Relaxed crystal structures

BaH2S2 (R-3m), relaxed in r2SCAN+rVV10:
{"group": "R-3m", "cell": {"a": 5.47, "c": 12.396}, "sites": [["Ba", "3a", 0, 0, 0], ["S", "6c", 0, 0, 0.257], ["H", "6c", 0, 0, 0.3654]]}

BaH2S2 (P21/m), relaxed in r2SCAN+rVV10:
{"group": "P2_1/m", "cell": {"a": 6.256, "b": 5.088, "c": 7.614, "beta": 109.35}, "sites": [["Ba", "2e", 0.1747, 0.25, 0.3098], ["H", "2e", 0.5355, 0.25, 0.8933], ["H", "2e", 0.6769, 0.25, 0.2314], ["S", "2e", 0.7167, 0.25, 0.4176], ["S", "2e", 0.7597, 0.25, 0.9229]]}

BaH2S2 (P-1), relaxed in r2SCAN+rVV10:
{"group": "P-1", "cell": {"a": 6.265, "b": 5.076, "c": 7.619, "alpha": 93.18, "beta": 109.54, "gamma": 89.64}, "sites": [["Ba", "2i", 0.1738, 0.236, 0.3097], ["H", "2i", 0.5394, 0.25, 0.8924], ["H", "2i", 0.6748, 0.2553, 0.2304], ["S", "2i", 0.7159, 0.243, 0.416], ["S", "2i", 0.7619, 0.287, 0.9245]]}

Ba(SeH)2 (P-1), relaxed in r2SCAN+rVV10:
{"group": "P-1", "cell": {"a": 6.472, "b": 5.331, "c": 7.886, "alpha": 94.47, "beta": 109.68, "gamma": 89.44}, "sites": [["Ba", "2i", 0.1705, 0.2313, 0.3118], ["H", "2i", 0.5344, 0.252, 0.8899], ["H", "2i", 0.6793, 0.2451, 0.225], ["Se", "2i", 0.714, 0.2407, 0.4202], ["Se", "2i", 0.7679, 0.2992, 0.921]]}

Ba(SeH)2 (C2/c), relaxed in r2SCAN+rVV10:
{"group": "C2/c", "cell": {"a": 8.14, "b": 8.298, "c": 7.286, "beta": 96.79}, "sites": [["Ba", "4e", 0, 0.2453, 0.25], ["Se", "8f", 0.2562, 0.022, 0.9828], ["H", "8f", 0.3275, 0.0643, 0.1723]]}

Ba(SH)(SeH) (P-1), relaxed in r2SCAN+rVV10:
{"group": "P-1", "cell": {"a": 6.275, "b": 5.224, "c": 7.763, "alpha": 94.03, "beta": 110, "gamma": 89.86}, "sites": [["Ba", "2i", 0.1792, 0.2318, 0.3213], ["H", "2i", 0.517, 0.2532, 0.9009], ["H", "2i", 0.6754, 0.2493, 0.2407], ["S", "2i", 0.7209, 0.2428, 0.4241], ["Se", "2i", 0.7571, 0.2969, 0.9257]]}

Ba(SeH)2 (Pnma), relaxed in r2SCAN+rVV10:
{"group": "Pnma", "cell": {"a": 12.05, "b": 5.367, "c": 7.899}, "sites": [["Ba", "4c", 0.1609, 0.25, 0.1125], ["Se", "4c", 0.386, 0.25, 0.3658], ["Se", "4c", 0.3749, 0.25, 0.8492], ["H", "4c", 0.4068, 0.25, 0.1808], ["H", "4c", 0.4938, 0.25, 0.8882]]}

Ba(SeH)2 (P212121), relaxed in r2SCAN+rVV10:
{"group": "P2_12_12_1", "cell": {"a": 12.017, "b": 5.314, "c": 7.908}, "sites": [["Ba", "4a", 0.1602, 0.2911, 0.3688], ["Se", "4a", 0.3842, 0.2108, 0.6213], ["Se", "4a", 0.3751, 0.2047, 0.1122], ["H", "4a", 0.4017, 0.2061, 0.4353], ["H", "4a", 0.4881, 0.3015, 0.1406]]}
